Relaxed structures: P-3m1 Hf2N2S(0001) on 4H SiC(0001)A

3 cells of Hf2N2S(0001) on 4 of SiC(0001)A, with [01-10] along [11-20]; the film is strained by −0.6% and −0.6% in the plane and +0.5% along its normal. The learned potential PET-MAD placed the film on the substrate, for up to three pairs of terminations. DFT then relaxed up to 6 Å on each side of the interface, with the rest of the substrate held and the rest of the film rigid, and the same atoms of each slab alone.

The interface (40 C, 24 Hf, 24 N, 12 S and 40 Si atoms), relaxed in r2SCAN+rVV10:
140
Lattice="6.1479 0 0 -3.074 5.3243 0 0 0 64" pbc="T T F"
Si 3.072 1.773 6.851
C 1.629 0.942 7.779
C 4.512 0.941 7.777
C 3.071 3.441 7.774
C -0.004 3.549 7.912
Si 3.071 5.324 8.123
Si -1.455 2.71 8.471
Si 1.448 2.712 8.47
Si -0.003 5.225 8.471
C 3.073 5.324 10.178
C 3.073 0.009 10.35
C 1.545 2.656 10.348
C 4.6 2.656 10.348
Si -0.001 1.761 10.915
Si 3.073 1.773 10.948
Si -1.55 4.443 10.915
Si 1.548 4.443 10.915
C 0 1.775 12.818
C 3.074 1.775 12.818
C -1.537 4.437 12.818
C 1.537 4.437 12.818
Si 0 0 13.441
Si 3.074 0 13.441
Si -1.537 2.662 13.441
Si 1.537 2.662 13.441
C 0 0 15.327
C 3.074 0 15.327
C -1.537 2.662 15.327
C 1.537 2.662 15.327
Si 1.537 0.887 15.957
Si 4.611 0.887 15.957
Si 0 3.549 15.957
Si 3.074 3.549 15.957
C 1.537 0.887 17.849
C 4.611 0.887 17.849
C 0 3.549 17.849
C 3.074 3.549 17.849
Si 0 0 18.472
Si 3.074 0 18.472
Si -1.537 2.662 18.472
Si 1.537 2.662 18.472
C 0 0 20.358
C 3.074 0 20.358
C -1.537 2.662 20.358
C 1.537 2.662 20.358
Si 0 1.775 20.989
Si 3.074 1.775 20.989
Si -1.537 4.437 20.989
Si 1.537 4.437 20.989
C 0 1.775 22.881
C 3.074 1.775 22.881
C -1.537 4.437 22.881
C 1.537 4.437 22.881
Si 0 0 23.504
Si 3.074 0 23.504
Si -1.537 2.662 23.504
Si 1.537 2.662 23.504
C 0 0 25.389
C 3.074 0 25.389
C -1.537 2.662 25.389
C 1.537 2.662 25.389
Si 1.537 0.887 26.026
Si 4.606 0.886 26.021
Si 0.003 3.546 26.021
Si 3.075 3.554 26.02
C 1.537 0.888 27.915
C 4.589 0.888 27.911
C 0.01 3.532 27.911
C 3.083 3.569 27.91
Si 6.125 0.021 28.541
Si 1.565 2.672 28.542
Si 4.609 2.663 28.525
Si -0.007 5.295 28.543
C -0.027 0.067 30.418
C 1.605 2.652 30.418
C 4.609 2.664 30.41
C -0.043 5.27 30.421
Si 3.111 1.7 31.024
Si 0.043 1.849 31.024
Si -1.623 4.443 31.024
Hf 1.54 4.435 31.596
N 0.201 2.133 32.748
N -1.956 4.444 32.748
N 3.268 1.426 32.75
Hf 1.53 0.892 33.807
Hf 4.604 2.667 33.788
S -0.517 0.907 35.493
S 2.564 2.659 35.493
S -0.534 4.439 35.493
Hf 3.576 0.897 37.386
Hf 0.502 2.666 37.386
Hf 3.58 4.443 37.386
N 1.528 0.894 37.843
N 4.602 2.669 37.844
N 1.528 4.444 37.835
N 3.577 0.894 39.561
N 0.503 2.669 39.561
N 3.577 4.444 39.561
Hf 1.528 0.894 40.015
Hf 4.602 2.668 40.015
Hf 1.528 4.443 40.015
S 5.627 0.892 41.913
S 2.553 2.666 41.913
S -0.521 4.441 41.913
Hf 3.578 0.893 43.812
Hf 0.504 2.668 43.812
Hf 3.578 4.443 43.812
N 1.529 0.894 44.265
N 4.603 2.668 44.265
N 1.529 4.443 44.265
N 3.577 0.894 45.987
N 0.503 2.669 45.987
N 3.577 4.444 45.987
Hf 1.528 0.894 46.441
Hf 4.602 2.668 46.441
Hf 1.528 4.443 46.441
S 5.627 0.892 48.339
S 2.553 2.666 48.339
S -0.521 4.441 48.339
Hf 3.578 0.893 50.238
Hf 0.504 2.668 50.238
Hf 3.578 4.443 50.238
N 1.529 0.894 50.691
N 4.603 2.668 50.691
N 1.529 4.443 50.691
N 3.577 0.894 52.413
N 0.503 2.669 52.413
N 3.577 4.444 52.413
Hf 1.527 0.893 52.871
Hf 4.601 2.668 52.871
Hf 1.527 4.443 52.871
S 5.63 0.892 54.763
S 2.556 2.667 54.763
S -0.518 4.441 54.763
Hf 3.575 0.89 56.659
Hf 0.501 2.665 56.659
Hf 3.575 4.44 56.659
N 1.527 0.892 57.203
N 4.601 2.666 57.203
N 1.527 4.441 57.203

The strained slab of P-3m1 Hf2N2S(0001) alone (24 Hf, 24 N and 12 S atoms), relaxed in r2SCAN+rVV10:
60
Lattice="6.1479 0 0 -3.074 5.3243 0 0 0 38.4" pbc="T T F"
N 3.573 0.898 7.13
N 0.499 2.673 7.13
N 3.573 4.448 7.13
Hf 1.524 0.898 7.667
Hf 4.597 2.673 7.667
Hf 1.523 4.448 7.667
S 5.623 0.896 9.552
S 2.549 2.671 9.552
S -0.525 4.446 9.552
Hf 3.573 0.897 11.457
Hf 0.499 2.672 11.457
Hf 3.573 4.447 11.457
N 1.524 0.897 11.907
N 4.598 2.671 11.907
N 1.524 4.446 11.907
N 3.573 0.897 13.629
N 0.499 2.672 13.629
N 3.573 4.447 13.629
Hf 1.524 0.897 14.082
Hf 4.598 2.671 14.082
Hf 1.524 4.446 14.082
S 5.623 0.895 15.98
S 2.549 2.669 15.98
S -0.525 4.444 15.98
Hf 3.573 0.896 17.879
Hf 0.499 2.671 17.879
Hf 3.573 4.446 17.879
N 1.525 0.897 18.332
N 4.599 2.671 18.332
N 1.525 4.446 18.332
N 3.573 0.897 20.055
N 0.499 2.672 20.055
N 3.573 4.447 20.055
Hf 1.524 0.897 20.508
Hf 4.598 2.671 20.508
Hf 1.524 4.446 20.508
S 5.623 0.895 22.406
S 2.549 2.669 22.406
S -0.525 4.444 22.406
Hf 3.573 0.896 24.305
Hf 0.499 2.671 24.305
Hf 3.573 4.446 24.305
N 1.525 0.897 24.758
N 4.599 2.671 24.758
N 1.525 4.446 24.758
N 3.573 0.897 26.481
N 0.499 2.672 26.481
N 3.573 4.447 26.481
Hf 1.522 0.896 26.938
Hf 4.596 2.671 26.938
Hf 1.522 4.446 26.938
S 5.626 0.895 28.83
S 2.552 2.67 28.83
S -0.522 4.444 28.83
Hf 3.57 0.893 30.726
Hf 0.496 2.668 30.726
Hf 3.57 4.443 30.726
N 1.523 0.895 31.27
N 4.597 2.669 31.27
N 1.523 4.444 31.27

The interface (40 C, 24 Hf, 24 N, 12 S and 40 Si atoms), relaxed in r2SCAN+rVV10:
140
Lattice="6.1479 0 0 -3.074 5.3243 0 0 0 64" pbc="T T F"
C 1.532 0.915 7.25
C 0.015 3.538 7.261
C 3.045 3.537 7.255
Si 1.531 2.664 7.681
Si -1.545 2.845 7.756
Si -2.903 5.225 7.765
Si -0.171 5.233 7.758
C 3.09 0.01 9.665
C 6.129 0.01 9.667
C 4.609 2.639 9.666
C 1.536 2.662 9.671
Si 0.011 1.781 10.273
Si 3.061 1.78 10.273
Si -1.537 4.435 10.275
Si 1.536 4.423 10.272
C 0 1.775 12.169
C 3.074 1.775 12.169
C -1.537 4.437 12.169
C 1.537 4.437 12.169
Si 0 0 12.792
Si 3.074 0 12.792
Si -1.537 2.662 12.792
Si 1.537 2.662 12.792
C 0 0 14.677
C 3.074 0 14.677
C -1.537 2.662 14.677
C 1.537 2.662 14.677
Si 1.537 0.887 15.308
Si 4.611 0.887 15.308
Si 0 3.549 15.308
Si 3.074 3.549 15.308
C 1.537 0.887 17.2
C 4.611 0.887 17.2
C 0 3.549 17.2
C 3.074 3.549 17.2
Si 0 0 17.823
Si 3.074 0 17.823
Si -1.537 2.662 17.823
Si 1.537 2.662 17.823
C 0 0 19.709
C 3.074 0 19.709
C -1.537 2.662 19.709
C 1.537 2.662 19.709
Si 0 1.775 20.34
Si 3.074 1.775 20.34
Si -1.537 4.437 20.34
Si 1.537 4.437 20.34
C 0 1.775 22.231
C 3.074 1.775 22.231
C -1.537 4.437 22.231
C 1.537 4.437 22.231
Si 0 0 22.855
Si 3.074 0 22.855
Si -1.537 2.662 22.855
Si 1.537 2.662 22.855
C 0 0 24.74
C 3.074 0 24.74
C -1.537 2.662 24.74
C 1.537 2.662 24.74
Si 1.537 0.887 25.371
Si 4.611 0.887 25.371
Si 0 3.549 25.371
Si 3.074 3.549 25.371
C 4.611 0.882 27.248
C 3.078 3.539 27.249
C 1.52 0.888 27.283
C 0.013 3.568 27.274
Si 3.071 0.029 27.907
Si -1.526 2.658 27.851
Si 1.55 2.67 27.9
Si 3.052 5.296 27.898
C -1.5 2.652 29.698
C 3.062 0.074 29.812
C 1.555 2.669 29.807
C 3.016 5.258 29.799
Si 0.005 1.73 30.304
Si -1.53 4.412 30.372
Si 3.148 1.866 30.462
Si 1.419 4.418 30.485
C 0.008 1.62 32.116
N 3.375 2.198 32.264
N 0.983 4.328 32.281
N 0.687 0.501 32.777
Hf -1.368 4.041 32.946
Hf 4.737 0.634 33.326
Hf 1.609 2.387 33.307
S 2.695 0.598 35.062
S -0.435 2.448 35.103
S 2.67 4.12 35.063
Hf 0.63 0.599 36.977
Hf 3.706 2.375 36.978
Hf 0.628 4.146 36.978
N 4.733 0.597 37.424
N 1.653 2.369 37.427
N -1.425 4.157 37.435
N 0.63 0.599 39.151
N 3.704 2.374 39.151
N 0.63 4.149 39.151
Hf 4.729 0.599 39.605
Hf 1.655 2.373 39.605
Hf -1.419 4.148 39.605
S 2.679 0.597 41.502
S -0.395 2.371 41.502
S 2.679 4.146 41.502
Hf 0.63 0.598 43.402
Hf 3.704 2.373 43.402
Hf 0.63 4.148 43.402
N 4.729 0.599 43.855
N 1.655 2.373 43.855
N -1.418 4.148 43.855
N 0.63 0.599 45.577
N 3.704 2.374 45.577
N 0.63 4.149 45.577
Hf 4.729 0.599 46.031
Hf 1.655 2.373 46.031
Hf -1.419 4.148 46.031
S 2.679 0.597 47.928
S -0.395 2.371 47.928
S 2.679 4.146 47.928
Hf 0.63 0.598 49.828
Hf 3.704 2.373 49.828
Hf 0.63 4.148 49.828
N 4.729 0.599 50.281
N 1.655 2.373 50.281
N -1.418 4.148 50.281
N 0.63 0.599 52.003
N 3.704 2.374 52.003
N 0.63 4.149 52.003
Hf 4.727 0.598 52.461
Hf 1.653 2.373 52.461
Hf -1.421 4.148 52.461
S 2.683 0.597 54.353
S -0.391 2.372 54.353
S 2.683 4.146 54.353
Hf 0.627 0.595 56.248
Hf 3.701 2.37 56.248
Hf 0.627 4.145 56.248
N 4.728 0.597 56.793
N 1.654 2.371 56.793
N -1.42 4.146 56.793

The interface (40 C, 24 Hf, 24 N, 12 S and 40 Si atoms), relaxed in r2SCAN+rVV10:
140
Lattice="6.1479 0 0 -3.074 5.3243 0 0 0 64" pbc="T T F"
C 0.018 0.01 7.253
C 3.049 0.013 7.258
C 1.536 2.64 7.261
Si 1.532 0.888 7.689
Si 4.608 0.702 7.762
Si 0.149 3.639 7.759
Si 2.921 3.638 7.758
C 1.536 0.887 9.676
C 4.61 0.903 9.671
C -0.016 3.542 9.67
C 3.088 3.54 9.67
Si 0.014 0.008 10.255
Si 3.058 0.009 10.256
Si 1.536 2.645 10.255
Si 4.611 2.661 10.264
C 0 0 12.155
C 3.074 0 12.155
C -1.537 2.662 12.155
C 1.537 2.662 12.155
Si 0 1.775 12.785
Si 3.074 1.775 12.785
Si -1.537 4.437 12.785
Si 1.537 4.437 12.785
C 0 1.775 14.677
C 3.074 1.775 14.677
C -1.537 4.437 14.677
C 1.537 4.437 14.677
Si 0 0 15.3
Si 3.074 0 15.3
Si -1.537 2.662 15.3
Si 1.537 2.662 15.3
C 0 0 17.186
C 3.074 0 17.186
C -1.537 2.662 17.186
C 1.537 2.662 17.186
Si 1.537 0.887 17.817
Si 4.611 0.887 17.817
Si 0 3.549 17.817
Si 3.074 3.549 17.817
C 1.537 0.887 19.709
C 4.611 0.887 19.709
C 0 3.549 19.709
C 3.074 3.549 19.709
Si 0 0 20.332
Si 3.074 0 20.332
Si -1.537 2.662 20.332
Si 1.537 2.662 20.332
C 0 0 22.217
C 3.074 0 22.217
C -1.537 2.662 22.217
C 1.537 2.662 22.217
Si 0 1.775 22.848
Si 3.074 1.775 22.848
Si -1.537 4.437 22.848
Si 1.537 4.437 22.848
C 0 1.775 24.74
C 3.074 1.775 24.74
C -1.537 4.437 24.74
C 1.537 4.437 24.74
Si 0 0 25.363
Si 3.074 0 25.363
Si -1.537 2.662 25.363
Si 1.537 2.662 25.363
C -1.536 2.671 27.238
C 3.076 0.006 27.254
C 6.13 0 27.253
C 1.551 2.648 27.256
Si 0.01 3.546 27.848
Si 1.519 0.859 27.894
Si 4.607 0.914 27.897
Si 3.086 3.555 27.889
C 0.041 3.536 29.701
C 1.484 0.814 29.802
C 4.596 0.957 29.808
C 3.093 3.549 29.802
Si 1.544 2.611 30.301
Si 0.008 5.294 30.378
Si -1.461 2.749 30.46
Si 2.956 5.3 30.48
C 1.547 2.501 32.114
N -1.234 3.073 32.262
N 2.526 5.21 32.276
N 2.228 1.384 32.776
Hf 0.173 4.928 32.949
Hf 0.128 1.516 33.324
Hf 3.15 3.271 33.302
S 4.235 1.478 35.059
S 1.105 3.329 35.102
S -1.938 5 35.06
Hf 2.17 1.481 36.974
Hf -0.902 3.256 36.975
Hf 2.168 5.027 36.975
N 0.125 1.478 37.422
N 3.194 3.25 37.424
N 0.115 5.039 37.432
N 2.17 1.48 39.148
N -0.904 3.255 39.148
N 2.17 5.03 39.148
Hf 0.121 1.48 39.602
Hf 3.195 3.255 39.602
Hf 0.121 5.029 39.602
S 4.22 1.478 41.5
S 1.146 3.253 41.5
S -1.928 5.027 41.5
Hf 2.17 1.48 43.399
Hf -0.904 3.254 43.399
Hf 2.17 5.029 43.399
N 0.122 1.48 43.852
N 3.196 3.255 43.852
N 0.122 5.029 43.852
N 2.17 1.48 45.574
N -0.904 3.255 45.574
N 2.17 5.03 45.574
Hf 0.121 1.48 46.028
Hf 3.195 3.255 46.028
Hf 0.121 5.029 46.028
S 4.22 1.478 47.926
S 1.146 3.253 47.926
S -1.928 5.027 47.926
Hf 2.17 1.48 49.825
Hf -0.904 3.254 49.825
Hf 2.17 5.029 49.825
N 0.122 1.48 50.278
N 3.196 3.255 50.278
N 0.122 5.029 50.278
N 2.17 1.48 52.001
N -0.904 3.255 52.001
N 2.17 5.03 52.001
Hf 0.119 1.479 52.458
Hf 3.193 3.254 52.458
Hf 0.119 5.029 52.458
S 4.223 1.478 54.35
S 1.149 3.253 54.35
S -1.925 5.027 54.35
Hf 2.167 1.476 56.246
Hf -0.907 3.251 56.246
Hf 2.168 5.026 56.246
N 0.12 1.478 56.79
N 3.194 3.253 56.79
N 0.12 5.027 56.79
